Relaxed surfaces of GaSn7 (P-43m)

Miller indices refer to the conventional cell with roughly a = 6.5 Å. A slab's termination, or an adsorbate's site, needn't be the most stable one. Unless it was free, the lattice is the bulk crystal's, which may come from another functional.

A (100) slab (2 Ga and 14 Sn atoms), relaxed in r2SCAN with the first 8 atoms held:
16
Lattice="6.4528 0 0 0 6.4528 0 0 0 25.6433" pbc="T T F"
Sn 3.226 0 10.366
Sn 0 3.226 10.366
Sn 4.91 1.542 12.05
Sn 1.542 4.91 12.05
Ga 0 0 13.593
Sn 3.226 3.226 13.593
Sn 1.542 1.542 15.135
Sn 4.91 4.91 15.135
Sn 2.612 3.84 7.039
Ga 0.756 5.697 7.845
Sn 1.638 1.657 8.632
Sn 4.796 4.815 8.632
Sn 3.365 0.101 16.886
Sn 6.352 3.088 16.886
Sn 0.775 5.678 17.777
Sn 5.262 1.191 18.822

A (100) slab (4 Ga and 28 Sn atoms), relaxed in r2SCAN:
32
Lattice="6.4528 0 0 0 12.9057 0 0 0 27.1857" pbc="T T F"
Sn 4.915 9.915 7.765
Ga 0.148 11.996 8.137
Sn 1.286 5.533 8.181
Sn 2.498 11.099 8.801
Sn 5.659 7.489 9.046
Sn 5.623 1.289 9.355
Sn 3.186 6.51 10.149
Sn 0.188 3.766 10.224
Sn 0.238 9.955 10.408
Sn 3.433 0.095 10.664
Sn 1.346 1.573 11.887
Sn 4.718 4.963 11.969
Sn 1.673 7.979 12.049
Sn 5.057 11.38 12.318
Ga 6.327 6.531 13.417
Sn 3.133 3.185 13.487
Sn 3.32 9.638 13.699
Ga 0.126 0.079 13.769
Sn 1.396 4.927 14.868
Sn 4.78 1.527 15.137
Sn 1.735 11.416 15.216
Sn 5.107 8.026 15.299
Sn 3.019 6.548 16.522
Sn 6.215 3.502 16.777
Sn 3.267 0.057 17.037
Sn 6.265 10.219 16.961
Sn 0.83 7.742 17.831
Sn 0.794 1.036 18.14
Sn 3.955 4.646 18.384
Ga 6.305 5.543 19.048
Sn 5.167 11.986 19.004
Sn 1.538 3.462 19.421

A (111) slab (3 Ga and 21 Sn atoms), relaxed in r2SCAN with the first 8 atoms held:
24
Lattice="9.1257 0 0 4.5628 7.9031 0 0 0 22.7851" pbc="T T F"
Sn 9.126 5.269 10.866
Sn 2.382 1.375 11.029
Sn 6.744 1.375 11.029
Sn 4.563 5.153 11.029
Ga 4.563 2.634 11.92
Sn 9.126 2.634 11.92
Sn 6.844 6.586 11.92
Sn 11.407 6.586 11.92
Sn 0 0 6.577
Sn 6.885 3.975 7.758
Sn 11.367 3.975 7.758
Sn 9.126 7.856 7.758
Ga 9.126 5.269 8.132
Sn 2.082 1.202 8.161
Sn 7.044 1.202 8.161
Sn 4.563 5.5 8.161
Sn 4.563 2.634 14.593
Sn 9.126 2.642 14.781
Sn 6.851 6.582 14.781
Sn 11.401 6.582 14.781
Ga 0 0 15.019
Sn 4.563 0.062 15.746
Sn 2.335 3.92 15.746
Sn 6.79 3.92 15.746

A (310) slab (10 Ga and 70 Sn atoms), relaxed in r2SCAN with the first 30 atoms held:
80
Lattice="12.9057 0 0 0 20.4056 0 0 0 24.4828" pbc="T T F"
Sn 4.91 0.09 10.335
Sn 11.363 0.09 10.335
Sn 3.226 5.101 10.29
Sn 9.679 5.101 10.29
Sn 3.226 15.304 10.29
Sn 9.679 15.304 10.29
Sn 1.542 7.187 11.221
Sn 7.995 7.187 11.221
Ga 0 2.041 11.311
Ga 6.453 2.041 11.311
Sn 0 12.243 11.311
Sn 6.453 12.243 11.311
Sn 1.542 17.3 11.4
Sn 7.995 17.3 11.4
Sn 4.91 3.992 12.286
Sn 11.363 3.992 12.286
Sn 3.226 9.183 12.331
Sn 9.679 9.183 12.331
Sn 3.226 19.385 12.331
Sn 9.679 19.385 12.331
Sn 4.91 14.374 12.376
Sn 11.363 14.374 12.376
Sn 1.542 1.065 13.262
Sn 7.995 1.065 13.262
Sn 0 6.122 13.351
Sn 6.453 6.122 13.351
Sn 1.542 11.178 13.441
Sn 7.995 11.178 13.441
Ga 0 16.325 13.351
Ga 6.453 16.325 13.351
Sn 5.112 4.018 7.75
Sn 12.008 4.115 7.793
Sn 4.322 16.477 7.817
Sn 3.713 11.692 7.897
Sn 10.896 16.387 7.878
Sn 9.079 9.076 8.009
Sn 10.203 11.766 8.019
Sn 3.471 1.397 8.058
Sn 2.602 9.015 8.065
Ga 12.135 14.001 8.113
Sn 2.561 18.992 8.144
Ga 5.528 13.915 8.152
Sn 11.098 6.846 8.322
Sn 4.64 6.867 8.265
Sn 10.084 2.147 8.679
Sn 1.586 13.181 9.137
Sn 7.556 3.305 9.245
Ga 0.217 8.344 9.242
Ga 6.697 8.356 9.228
Sn 8.001 13.256 9.168
Sn 12.835 18.233 9.163
Sn 1.417 3.082 9.289
Sn 5.995 17.999 9.544
Sn 4.862 10.129 10.155
Sn 11.331 10.11 10.211
Sn 9.903 2.884 14.434
Sn 11.142 18.098 14.437
Sn 4.729 18.171 14.436
Sn 3.515 2.841 14.463
Sn 4.742 8.165 14.538
Sn 9.928 13.027 14.475
Sn 3.289 13.31 14.518
Sn 10.957 8.024 14.567
Sn 1.991 15.84 15.026
Ga 0.342 9.527 15.222
Sn 7.889 14.944 15.25
Sn 7.908 4.709 15.44
Sn 0.461 19.741 15.408
Sn 1.368 4.515 15.48
Ga 6.436 10.118 15.482
Sn 6.955 19.76 15.458
Sn 2.059 7.36 15.632
Sn 6.165 2.166 15.693
Sn 5.865 12.744 15.74
Sn 12.394 2.076 15.774
Sn 11.069 10.856 16.232
Sn 8.941 17.558 16.327
Sn 8.708 9.141 16.533
Sn 2.747 18.092 16.623
Sn 9.772 6.51 16.895

A (210) slab (8 Ga and 56 Sn atoms), relaxed in r2SCAN with the first 20 atoms held:
64
Lattice="12.9057 0 0 0 14.429 0 0 0 25.8232" pbc="T T F"
Ga 0 2.886 11.469
Ga 6.453 2.886 11.469
Sn 3.226 10.1 11.469
Sn 9.679 10.1 11.469
Sn 4.91 4.955 12.158
Sn 11.363 4.955 12.158
Sn 1.542 12.233 12.285
Sn 7.995 12.233 12.285
Sn 3.226 0 12.912
Sn 9.679 0 12.912
Sn 0 7.214 12.912
Sn 6.453 7.214 12.912
Sn 1.542 2.196 13.538
Sn 7.995 2.196 13.538
Sn 4.91 9.474 13.665
Sn 11.363 9.474 13.665
Sn 3.226 4.329 14.354
Sn 9.679 4.329 14.354
Ga 0 11.543 14.354
Ga 6.453 11.543 14.354
Sn 2.559 10.952 7.222
Sn 5.573 5.82 7.942
Sn 3.623 1.509 8.129
Sn 12.195 7.153 8.371
Sn 2.154 13.503 8.357
Sn 9.786 2.282 8.533
Sn 12.281 4.183 8.451
Ga 0.379 9.745 8.527
Sn 9.226 13.667 8.651
Ga 5.971 8.283 8.907
Sn 4.786 10.721 9.131
Sn 10.949 11.201 9.136
Sn 7.669 4.196 9.425
Sn 1.882 3.304 9.576
Sn 3.378 5.763 9.882
Sn 9.937 6.017 9.914
Sn 6.559 12.975 9.927
Sn 12.848 13.122 10.079
Sn 1.494 7.881 10.549
Sn 4.911 0.805 10.672
Sn 11.192 0.938 10.73
Sn 7.96 8.033 10.672
Sn 4.739 13.491 15.093
Sn 1.507 6.396 15.151
Sn 11.364 13.624 15.151
Sn 7.947 6.548 15.274
Sn 6.396 1.307 15.745
Sn 0.106 1.454 15.896
Sn 3.484 8.412 15.909
Sn 9.831 8.666 15.941
Sn 8.334 11.125 16.247
Sn 1.216 10.233 16.398
Sn 4.496 3.228 16.687
Sn 11.239 3.708 16.692
Ga 12.424 6.146 16.916
Sn 2.774 0.762 17.172
Ga 6.832 4.684 17.296
Sn 3.333 12.147 17.29
Sn 5.829 10.246 17.372
Sn 8.606 0.926 17.466
Sn 5.742 7.276 17.452
Sn 10.076 12.92 17.694
Sn 12.025 8.609 17.881
Sn 9.012 3.477 18.601

A (211) slab (4 Ga and 28 Sn atoms), relaxed in r2SCAN with the first 16 atoms held:
32
Lattice="9.1257 0 0 0 11.1766 0 0 0 23.6737" pbc="T T F"
Sn 4.563 6.561 9.774
Ga 0 3.726 9.89
Sn 4.563 3.726 9.89
Sn 0 6.397 9.89
Sn 2.281 7.451 11.207
Sn 6.844 7.451 11.207
Sn 2.382 10.286 11.265
Sn 6.744 10.286 11.265
Sn 0 2.835 12.409
Sn 0 0 12.524
Ga 4.563 0 12.524
Sn 4.563 2.672 12.524
Sn 2.281 3.726 13.842
Sn 6.844 3.726 13.842
Sn 2.181 6.561 13.899
Sn 6.944 6.561 13.899
Sn 4.425 10.021 6.703
Sn 0.72 7.033 7.111
Ga 3.273 7.806 7.762
Sn 0.003 9.656 7.818
Sn 6.601 10.848 8.431
Sn 2.386 11.032 8.453
Sn 2.175 2.575 9.034
Sn 6.955 2.437 9.053
Ga 0 7.818 14.664
Sn 4.56 9.953 14.949
Sn 9.122 10.413 15.295
Sn 4.557 7.137 15.451
Sn 2.493 0.548 15.779
Sn 6.627 0.55 15.783
Sn 3.046 3.196 16.61
Sn 6.097 3.199 16.621

A (311) slab (6 Ga and 42 Sn atoms), relaxed in r2SCAN with the first 16 atoms held:
48
Lattice="9.1257 0 0 4.5628 15.1332 0 0 0 24.5584" pbc="T T F"
Ga 4.563 6.879 11.031
Sn 9.126 6.879 11.031
Sn 6.844 14.445 11.031
Sn 11.407 14.445 11.031
Sn 9.126 9.691 11.411
Sn 4.563 9.509 11.496
Sn 2.181 2.094 11.582
Sn 6.944 2.094 11.582
Sn 4.563 2.751 12.977
Ga 9.126 2.751 12.977
Sn 6.844 10.318 12.977
Sn 11.407 10.318 12.977
Sn 9.126 5.382 13.442
Sn 4.563 5.563 13.356
Sn 6.944 13.1 13.527
Sn 11.307 13.1 13.527
Sn 8.51 14.798 6.782
Sn 2.919 7.467 6.889
Sn 6.97 10.548 7.31
Ga 1.403 0.047 7.638
Sn 9.069 2.32 7.73
Sn 5.694 8.046 7.667
Sn 4.294 2.167 8.085
Sn 11.31 9.923 8.136
Sn 6.729 3.36 9.013
Sn 4.678 10.991 9.014
Sn 2.072 3.587 9.118
Ga 9.02 11.007 9.057
Sn 9.112 13.697 9.46
Sn 4.565 13.808 9.49
Sn 6.73 6.191 9.594
Sn 2.404 6.404 9.56
Ga 9.072 13.93 14.913
Sn 2.283 5.832 15.033
Sn 6.844 6.021 15.029
Sn 4.551 13.593 15.049
Sn 9.157 1.331 15.238
Sn 11.294 8.681 15.382
Sn 4.613 1.433 15.508
Sn 6.656 8.896 15.484
Ga 4.317 9.954 16.324
Sn 2.217 2.689 16.445
Sn 6.989 2.713 16.44
Sn 10.323 12.344 16.644
Sn 9.073 9.782 16.711
Sn 3.946 12.308 17.58
Sn 7.563 5.143 17.736
Sn 10.627 5.091 17.751

A (221) slab (10 Ga and 70 Sn atoms), relaxed in r2SCAN with the first 28 atoms held:
80
Lattice="14.429 0 0 -5.7716 17.3148 0 0 0 25.0347" pbc="T T F"
Sn 10.853 1.319 10.928
Sn 9.474 5.457 10.928
Sn 7.968 9.976 10.928
Sn 6.588 14.115 10.928
Ga 11.543 3.848 11.442
Sn 10.1 8.176 11.442
Ga 8.657 12.505 11.442
Sn 7.214 16.834 11.442
Sn 6.461 2.154 11.862
Sn 3.576 10.811 11.862
Sn 4.955 6.461 12.05
Sn 2.069 15.119 12.05
Sn 8.657 0.481 12.517
Sn 7.214 4.81 12.517
Sn 5.772 9.138 12.517
Sn 4.329 13.467 12.517
Sn 2.196 3.242 13.079
Sn 0.816 7.381 13.079
Sn -0.69 11.9 13.079
Sn -2.069 16.038 13.079
Sn 4.329 1.443 13.593
Ga 2.886 5.772 13.593
Sn 1.443 10.1 13.593
Ga 0 14.429 13.593
Sn 12.233 4.078 14.013
Sn 9.347 12.735 14.013
Sn 10.727 8.385 14.201
Sn 7.841 17.043 14.201
Sn 6.748 6.769 7.012
Sn 11.69 3.945 7.341
Sn 6.258 14.173 7.991
Sn 10.423 1.105 8.062
Sn 9.121 5.34 8.095
Sn -0.889 16.73 8.1
Ga 7.2 17.008 8.16
Sn 3.877 15.676 8.403
Sn 8.059 2.753 8.48
Sn 6.792 9.232 8.466
Sn 5.103 11.508 8.462
Sn 4.665 6.501 9.177
Ga 5.731 1.685 9.281
Sn 3.947 3.69 9.276
Sn 2.241 8.035 9.312
Sn -2.492 8.812 9.274
Ga 2.755 10.623 9.274
Sn 1.225 15.168 9.292
Sn 0.815 12.37 9.381
Sn 0.729 0.32 9.696
Sn -1.01 4.584 9.671
Sn 1.336 3.058 10.299
Sn -2.706 16.081 10.252
Sn -0.304 7.282 10.392
Sn -1.599 11.32 10.39
Sn -3.532 13.385 10.369
Sn 0.026 2.397 14.784
Sn -2.873 11.054 14.782
Sn -4.255 15.377 14.818
Sn -1.359 6.761 14.85
Sn 9.734 3.487 15.219
Ga 8.377 7.631 15.206
Sn 6.818 12.176 15.206
Ga 5.422 16.308 15.16
Sn 6.358 9.409 15.338
Sn 9.121 0.725 15.352
Sn 7.445 5.149 15.389
Sn 4.506 13.811 15.407
Sn 3.19 5.97 16.232
Sn 3.716 8.743 16.224
Sn 0.134 14.58 16.238
Sn 6.414 0.084 16.267
Sn 4.369 2.089 16.432
Sn 1.553 10.593 16.437
Ga -3.361 17.313 17.22
Sn 0.463 5.759 17.256
Sn -0.539 8.616 17.276
Sn -1.583 11.512 17.318
Sn -2.651 14.618 17.291
Sn 1.342 2.545 17.357
Sn 5.461 4.586 17.446
Sn 2.444 13.2 17.437

A (331) slab (7 Ga and 49 Sn atoms), relaxed in r2SCAN with the first 24 atoms held:
56
Lattice="9.1257 0 0 4.5628 19.889 0 0 0 24.5127" pbc="T T F"
Sn 6.744 16.294 10.101
Sn 11.507 16.294 10.101
Sn 9.126 6.189 10.166
Sn 2.281 7.851 10.455
Sn 6.844 7.851 10.455
Ga 4.563 17.795 10.455
Sn 9.126 17.795 10.455
Sn 4.563 12.516 11.451
Sn 2.181 2.686 11.581
Sn 6.944 2.686 11.581
Sn 9.126 12.47 11.646
Sn 4.563 4.187 11.935
Ga 9.126 4.187 11.935
Sn 6.844 14.132 11.935
Sn 11.407 14.132 11.935
Sn 4.563 18.796 12.932
Sn 2.181 8.967 13.062
Sn 6.944 8.967 13.062
Sn 9.126 18.75 13.126
Sn 2.281 0.523 13.415
Sn 6.844 0.523 13.415
Sn 4.563 10.468 13.415
Ga 9.126 10.468 13.415
Sn 9.126 5.188 14.412
Sn 2.365 3.694 6.542
Sn 6.76 3.694 6.542
Sn 9.126 4.73 7.745
Sn 7.451 14.726 7.702
Sn 10.8 14.726 7.702
Ga 4.563 4.691 7.766
Sn 4.563 14.125 7.799
Sn 2.17 1.89 8.773
Sn 6.956 1.89 8.773
Sn 9.126 12.175 8.768
Ga 4.563 11.702 8.855
Sn 9.126 0.097 9.034
Sn 6.855 10.381 9.071
Sn 11.397 10.381 9.071
Sn 4.563 0.451 9.213
Sn 4.563 6.252 9.929
Sn 6.733 15.364 14.541
Sn 11.518 15.364 14.541
Sn 4.563 5.363 14.555
Ga 9.126 16.525 14.798
Sn 2.219 6.864 15.011
Sn 6.906 6.864 15.011
Sn 4.563 17.096 15.286
Sn 9.126 2.367 15.627
Ga 4.563 2.962 15.636
Sn 6.923 12.741 15.61
Sn 11.328 12.741 15.61
Sn 9.126 11.005 16.108
Sn 2.616 1.227 16.218
Sn 6.509 1.227 16.218
Sn 4.563 11.217 16.198
Sn 9.126 18.823 16.337
